Relaxed structures: P-6m2 ZrTe(10-10) on Fm-3m YSe(100)

9 cells of ZrTe(10-10) on 8 of YSe(100), with [0001] along [001]; the film is strained by +1.1% and −1.2% in the plane and +0.3% along its normal. The learned potential PET-MAD placed the film on the substrate, for up to three pairs of terminations. DFT then relaxed up to 6 Å on each side of the interface, with the rest of the substrate held and the rest of the film rigid, and the same atoms of each slab alone.

The interface (40 Se, 36 Te, 40 Y and 36 Zr atoms), relaxed in r2SCAN+rVV10:
152
Lattice="8.1197 8.1197 0 -8.1197 8.1197 0 0 0 40.32" pbc="T T F"
Se -2.03 6.088 7.373
Se 2.03 6.088 7.373
Se -6.09 10.147 7.373
Se -2.03 10.147 7.373
Se 2.03 10.147 7.373
Se 6.09 10.147 7.373
Se -2.03 14.207 7.373
Se 2.03 14.207 7.373
Y 0 4.057 7.77
Y -4.06 8.117 7.77
Y 0 8.117 7.77
Y 4.059 8.117 7.77
Y -4.06 12.177 7.77
Y 0 12.177 7.77
Y 4.059 12.177 7.77
Y 0 16.236 7.77
Y -2.03 6.083 10.347
Y 2.03 6.083 10.347
Y -6.09 10.143 10.347
Y -2.03 10.143 10.347
Y 2.03 10.143 10.347
Y 6.09 10.143 10.347
Y -2.03 14.203 10.347
Y 2.03 14.203 10.347
Se -0.001 4.055 10.493
Se -4.061 8.115 10.493
Se -0.001 8.115 10.493
Se 4.059 8.115 10.493
Se -4.061 12.175 10.493
Se -0.001 12.175 10.493
Se 4.059 12.175 10.493
Se -0.001 16.235 10.493
Y 0 0 13.284
Se -2.03 2.03 13.284
Se 2.03 2.03 13.284
Y -4.06 4.06 13.284
Y 0 4.06 13.284
Y 4.06 4.06 13.284
Se -6.09 6.09 13.284
Se -2.03 6.09 13.284
Se 2.03 6.09 13.284
Se 6.09 6.09 13.284
Y -4.06 8.12 13.284
Y 0 8.12 13.284
Y 4.06 8.12 13.284
Se -2.03 10.15 13.284
Se 2.03 10.15 13.284
Y 0 12.18 13.284
Y -2.032 6.08 16.145
Y 2.034 10.148 16.145
Y 2.005 2.029 16.154
Se -0.006 4.062 16.188
Se 4.054 4.06 16.224
Y 2.016 6.096 16.16
Y 6.087 6.109 16.154
Se -4.065 8.123 16.236
Se 4.052 8.12 16.188
Se 8.115 8.12 16.183
Y -2.031 10.148 16.161
Y 6.09 10.146 16.157
Se -0.009 12.18 16.241
Se 4.053 12.181 16.183
Y 2.02 14.213 16.154
Se -0.009 8.123 16.276
Se -2.051 6.132 18.997
Se 2.023 6.088 18.998
Se 6.084 10.148 18.993
Se -6.058 10.153 19.005
Se -2.069 10.177 19.026
Se 1.979 10.161 18.998
Se -2.042 14.169 19.006
Se 2.02 14.212 18.988
Y -0.015 4.066 19.1
Y 4.044 8.126 19.099
Y 8.11 8.121 19.109
Y 4.052 12.178 19.092
Y -0.055 8.165 19.793
Y -4.061 8.132 19.927
Y -0.024 12.168 19.918
Y 4.051 4.059 19.953
Te 3.426 12.798 22.141
Te 0.644 4.655 22.151
Te 3.449 7.458 22.151
Te 0.662 15.562 22.157
Te -2 7.457 22.266
Te -4.69 10.132 22.293
Te 0.645 10.104 22.262
Te -2.028 12.794 22.293
Te 6.102 10.12 22.388
Zr 3.354 4.75 23.415
Zr -4.732 7.39 23.396
Zr 0.728 7.376 23.401
Zr 0.715 12.835 23.395
Zr 0.671 1.989 23.498
Zr -2.031 4.696 23.486
Zr 6.114 7.432 23.498
Zr -2.014 10.117 23.513
Zr 3.407 10.134 23.486
Te 2.052 3.366 25.616
Te -0.655 6.076 25.606
Te 4.737 6.052 25.616
Te -3.39 8.751 25.624
Te 2.027 8.759 25.606
Te -0.648 11.493 25.623
Te 4.742 11.481 25.649
Te 2.04 14.183 25.594
Te 7.457 8.766 25.659
Zr -0.664 3.364 26.697
Zr -3.371 6.062 26.699
Zr 2.038 6.065 26.701
Zr -6.08 8.772 26.701
Zr -0.679 8.782 26.698
Zr 4.739 8.767 26.697
Zr -3.359 11.462 26.703
Zr 2.041 11.474 26.698
Zr -0.669 14.183 26.701
Te 0.683 4.713 28.898
Te -2.024 7.419 28.898
Te 3.389 7.419 28.898
Te -4.73 10.126 28.898
Te 0.683 10.126 28.898
Te 6.096 10.126 28.898
Te -2.024 12.833 28.898
Te 3.389 12.833 28.898
Te 0.683 15.539 28.898
Zr 0.684 2.007 30.006
Zr -2.023 4.713 30.006
Zr 3.39 4.713 30.006
Zr -4.729 7.42 30.006
Zr 0.684 7.42 30.006
Zr 6.097 7.42 30.006
Zr -2.023 10.127 30.006
Zr 3.391 10.127 30.006
Zr 0.684 12.833 30.006
Te 2.036 3.364 32.226
Te -0.671 6.071 32.226
Te 4.743 6.071 32.226
Te -3.377 8.777 32.226
Te 2.036 8.777 32.226
Te 7.449 8.777 32.226
Te -0.671 11.484 32.226
Te 4.743 11.484 32.226
Te 2.036 14.19 32.226
Zr -0.671 3.366 32.989
Zr -3.377 6.073 32.989
Zr 2.036 6.073 32.989
Zr -6.084 8.78 32.989
Zr -0.671 8.78 32.989
Zr 4.743 8.78 32.989
Zr -3.377 11.486 32.989
Zr 2.036 11.486 32.989
Zr -0.67 14.193 32.989

The strained slab of P-6m2 ZrTe(10-10) alone (36 Te and 36 Zr atoms), relaxed in r2SCAN+rVV10:
72
Lattice="8.1197 8.1197 0 -8.1197 8.1197 0 0 0 24" pbc="T T F"
Te -1.659 1.806 6.636
Te -4.365 4.513 6.636
Te 1.048 4.514 6.636
Te -7.071 7.22 6.636
Te -1.659 7.219 6.635
Te 3.755 7.22 6.636
Te -4.365 9.927 6.636
Te 1.048 9.927 6.635
Te -1.66 12.632 6.636
Zr 1.047 1.808 7.868
Zr -1.658 4.512 7.868
Zr 3.754 4.513 7.869
Zr -4.365 7.22 7.869
Zr 1.047 7.221 7.868
Zr 6.462 7.219 7.868
Zr -1.657 9.925 7.868
Zr 3.754 9.927 7.869
Zr 1.047 12.633 7.868
Te -0.305 0.452 10.035
Te -3.011 3.159 10.035
Te 2.402 3.158 10.035
Te -5.718 5.865 10.035
Te -0.305 5.865 10.035
Te 5.109 5.865 10.035
Te -3.011 8.572 10.035
Te 2.402 8.572 10.035
Te -0.305 11.278 10.035
Zr -0.304 3.158 11.113
Zr -3.011 5.865 11.113
Zr 2.402 5.865 11.113
Zr -5.717 8.571 11.113
Zr -0.304 8.572 11.113
Zr 5.109 8.572 11.113
Zr -3.011 11.278 11.113
Zr 2.402 11.278 11.113
Zr -0.304 13.985 11.113
Te -1.657 1.804 13.317
Te -4.363 4.51 13.317
Te 1.05 4.51 13.317
Te -7.07 7.217 13.317
Te -1.657 7.217 13.317
Te 3.756 7.217 13.317
Te -4.363 9.924 13.317
Te 1.05 9.924 13.317
Te -1.657 12.63 13.317
Zr 1.051 1.804 14.425
Zr -1.656 4.511 14.425
Zr 3.758 4.511 14.425
Zr -4.362 7.218 14.425
Zr 1.051 7.218 14.425
Zr 6.464 7.218 14.425
Zr -1.656 9.924 14.425
Zr 3.757 9.924 14.425
Zr 1.051 12.631 14.425
Te -0.304 0.455 16.644
Te -3.01 3.162 16.644
Te 2.403 3.162 16.644
Te -5.717 5.868 16.644
Te -0.304 5.868 16.644
Te 5.11 5.868 16.644
Te -3.01 8.575 16.644
Te 2.403 8.575 16.644
Te -0.304 11.281 16.644
Zr -0.304 3.164 17.407
Zr -3.01 5.871 17.407
Zr 2.403 5.871 17.407
Zr -5.717 8.577 17.407
Zr -0.303 8.577 17.407
Zr 5.11 8.577 17.407
Zr -3.01 11.284 17.407
Zr 2.403 11.284 17.407
Zr -0.304 13.99 17.407
